Relaxed crystal structures

HfV(BO3)2 (R-3), relaxed in r2SCAN+U:
{"group": "R-3", "cell": {"a": 4.795, "c": 15.209}, "sites": [["V", "3a", 0, 0, 0], ["Hf", "3b", 0, 0, 0.5], ["B", "6c", 0, 0, 0.2494], ["O", "18f", 0.2816, 0.9891, 0.2483]]}

AlV(BO3)2 (R-3), relaxed in r2SCAN+U:
{"group": "R-3", "cell": {"a": 4.543, "c": 14.183}, "sites": [["V", "3a", 0, 0, 0], ["Al", "3b", 0, 0, 0.5], ["B", "6c", 0, 0, 0.2461], ["O", "18f", 0.2963, 0.9868, 0.2467]]}

AlVSiBO6 (P21/c), relaxed in r2SCAN+U:
{"group": "P2_1/n", "cell": {"a": 8.959, "b": 8.314, "c": 4.897, "beta": 103.2}, "sites": [["Al", "4e", -0.0076, 0.899, 0.2572], ["V", "4e", -0.0016, 0.2844, 0.2536], ["Si", "4e", 0.3, 0.0814, 0.2041], ["B", "4e", 0.2977, 0.907, 0.7048], ["O", "4e", 0.1111, 0.0799, 0.1252], ["O", "4e", 0.3763, 0.2465, 0.3359], ["O", "4e", 0.3515, 0.0415, 0.9108], ["O", "4e", 0.1205, 0.9196, 0.6253], ["O", "4e", 0.3631, 0.7608, 0.8318], ["O", "4e", 0.3524, 0.9411, 0.4407]]}

MgVSi2O6 (C2/c), relaxed in r2SCAN+U:
{"group": "C2/c", "cell": {"a": 9.43, "b": 8.84, "c": 5.043, "beta": 101.89}, "sites": [["Mg", "4e", 0, 0.9044, 0.25], ["V", "4e", 0, 0.2765, 0.25], ["Si", "8f", 0.2966, 0.0905, 0.2102], ["O", "8f", 0.121, 0.0894, 0.1384], ["O", "8f", 0.3739, 0.2373, 0.3525], ["O", "8f", 0.3522, 0.0546, 0.9209]]}

AlVSiBO6 (C2), relaxed in r2SCAN+U:
{"group": "C2", "cell": {"a": 8.982, "b": 8.314, "c": 4.895, "beta": 103.32}, "sites": [["Al", "2a", 0, 0.899, 0], ["Al", "2b", 0, 0.1029, 0.5], ["V", "2a", 0, 0.2841, 0], ["V", "2b", 0, 0.7142, 0.5], ["Si", "4c", 0.2987, 0.0783, 0.9513], ["B", "4c", 0.2976, 0.9036, 0.4552], ["O", "4c", 0.1096, 0.077, 0.8722], ["O", "4c", 0.3736, 0.243, 0.0871], ["O", "4c", 0.3528, 0.0391, 0.662], ["O", "4c", 0.122, 0.9158, 0.3776], ["O", "4c", 0.3658, 0.7578, 0.5803], ["O", "4c", 0.3502, 0.9384, 0.1875]]}

MgAl4V3B4O16 (P21/m), relaxed in r2SCAN+U:
{"group": "P2_1/m", "cell": {"a": 8.646, "b": 5.72, "c": 10.15, "beta": 89.59}, "sites": [["Al", "2a", 0, 0, 0], ["Al", "2b", 0.5, 0, 0], ["Al", "4f", 0.2498, 0.0003, 0.5015], ["Mg", "2e", 0.9965, 0.25, 0.2751], ["V", "2e", 0.4936, 0.25, 0.2691], ["V", "2e", 0.2554, 0.25, 0.7708], ["V", "2e", 0.7555, 0.25, 0.7691], ["B", "2e", 0.2033, 0.25, 0.0852], ["B", "2e", 0.7054, 0.25, 0.0817], ["B", "2e", 0.0439, 0.25, 0.584], ["B", "2e", 0.5446, 0.25, 0.5819], ["O", "2e", 0.3697, 0.25, 0.0784], ["O", "2e", 0.8701, 0.25, 0.078], ["O", "2e", 0.3785, 0.25, 0.5777], ["O", "2e", 0.8786, 0.25, 0.5764], ["O", "2e", 0.128, 0.25, 0.4458], ["O", "2e", 0.6285, 0.25, 0.4435], ["O", "2e", 0.1225, 0.25, 0.9463], ["O", "2e", 0.6222, 0.25, 0.9446], ["O", "4f", 0.13, 0.0417, 0.1456], ["O", "4f", 0.6322, 0.0397, 0.1421], ["O", "4f", 0.114, 0.0377, 0.645], ["O", "4f", 0.6167, 0.0403, 0.6413]]}

MgAl4V3B4O16 (Pm), relaxed in r2SCAN+U:
{"group": "Pm", "cell": {"a": 9.341, "b": 2.97, "c": 9.232, "beta": 89.91}, "sites": [["Al", "1a", 0.118, 0, 0.57], ["Al", "1a", 0.6174, 0, 0.952], ["Al", "1b", 0.8936, 0.5, 0.4505], ["Al", "1b", 0.3888, 0.5, 0.0708], ["Mg", "1a", 0.1058, 0, 0.1926], ["V", "1a", 0.6129, 0, 0.3255], ["V", "1b", 0.8952, 0.5, 0.8257], ["V", "1b", 0.396, 0.5, 0.6946], ["B", "1a", 0.1741, 0, 0.8769], ["B", "1a", 0.675, 0, 0.6441], ["B", "1b", 0.8382, 0.5, 0.1458], ["B", "1b", 0.3301, 0.5, 0.3728], ["O", "1a", 0.0331, 0, 0.8917], ["O", "1a", 0.5341, 0, 0.6285], ["O", "1b", 0.9798, 0.5, 0.1362], ["O", "1b", 0.4713, 0.5, 0.3828], ["O", "1a", 0.2357, 0, 0.7394], ["O", "1a", 0.7353, 0, 0.7821], ["O", "1b", 0.7743, 0.5, 0.2824], ["O", "1b", 0.2627, 0.5, 0.2381], ["O", "1a", 0.262, 0, 1.0003], ["O", "1a", 0.7643, 0, 0.5212], ["O", "1b", 0.7498, 0.5, 0.022], ["O", "1b", 0.2466, 0.5, 0.5001], ["O", "1a", 0.0093, 0, 0.3981], ["O", "1a", 0.5044, 0, 0.1223], ["O", "1b", 1.0034, 0.5, 0.6222], ["O", "1b", 0.5036, 0.5, 0.8998]]}

MgAl4V3B4O16 (Pm), relaxed in r2SCAN+U:
{"group": "Pm", "cell": {"a": 8.644, "b": 5.719, "c": 10.146, "beta": 89.99}, "sites": [["Al", "2c", 0, 0.2491, 0], ["Al", "2c", 0.4996, 0.2499, -0.0037], ["Al", "2c", 0.2498, 0.2506, 0.4926], ["Al", "2c", 0.7498, 0.2504, 0.494], ["Mg", "1a", 0.9946, 0, 0.2713], ["Mg", "1b", 0.2446, 0.5, 0.2208], ["V", "1a", 0.494, 0, 0.265], ["V", "1b", 0.7424, 0.5, 0.226], ["V", "1a", 0.2536, 0, 0.7655], ["V", "1a", 0.7559, 0, 0.7649], ["V", "1b", 0.0052, 0.5, 0.7267], ["V", "1b", 0.5042, 0.5, 0.7258], ["B", "1a", 0.2044, 0, 0.0841], ["B", "1a", 0.7053, 0, 0.0786], ["B", "1a", 0.0449, 0, 0.5759], ["B", "1a", 0.5444, 0, 0.577], ["B", "1b", 0.7951, 0.5, 0.9148], ["B", "1b", 0.2941, 0.5, 0.9155], ["B", "1b", 0.9556, 0.5, 0.4102], ["B", "1b", 0.4538, 0.5, 0.4099], ["O", "1a", 0.3704, 0, 0.075], ["O", "1a", 0.8708, 0, 0.0772], ["O", "1a", 0.3788, 0, 0.5712], ["O", "1a", 0.8791, 0, 0.571], ["O", "1a", 0.1275, 0, 0.4376], ["O", "1a", 0.6279, 0, 0.4394], ["O", "1a", 0.122, 0, 0.9453], ["O", "1a", 0.622, 0, 0.9406], ["O", "1b", 0.629, 0.5, 0.9189], ["O", "1b", 0.1286, 0.5, 0.9219], ["O", "1b", 0.6204, 0.5, 0.4169], ["O", "1b", 0.1205, 0.5, 0.4142], ["O", "1b", 0.8725, 0.5, 0.5482], ["O", "1b", 0.3714, 0.5, 0.5488], ["O", "1b", 0.8776, 0.5, 0.053], ["O", "1b", 0.3776, 0.5, 0.0533], ["O", "2c", 0.133, 0.2104, 0.1454], ["O", "2c", 0.6325, 0.2099, 0.1381], ["O", "2c", 0.1168, 0.2102, 0.636], ["O", "2c", 0.617, 0.2101, 0.6371], ["O", "2c", 0.8678, 0.2896, 0.8555], ["O", "2c", 0.3659, 0.2902, 0.8546], ["O", "2c", 0.884, 0.2873, 0.3499], ["O", "2c", 0.3812, 0.2924, 0.3492]]}
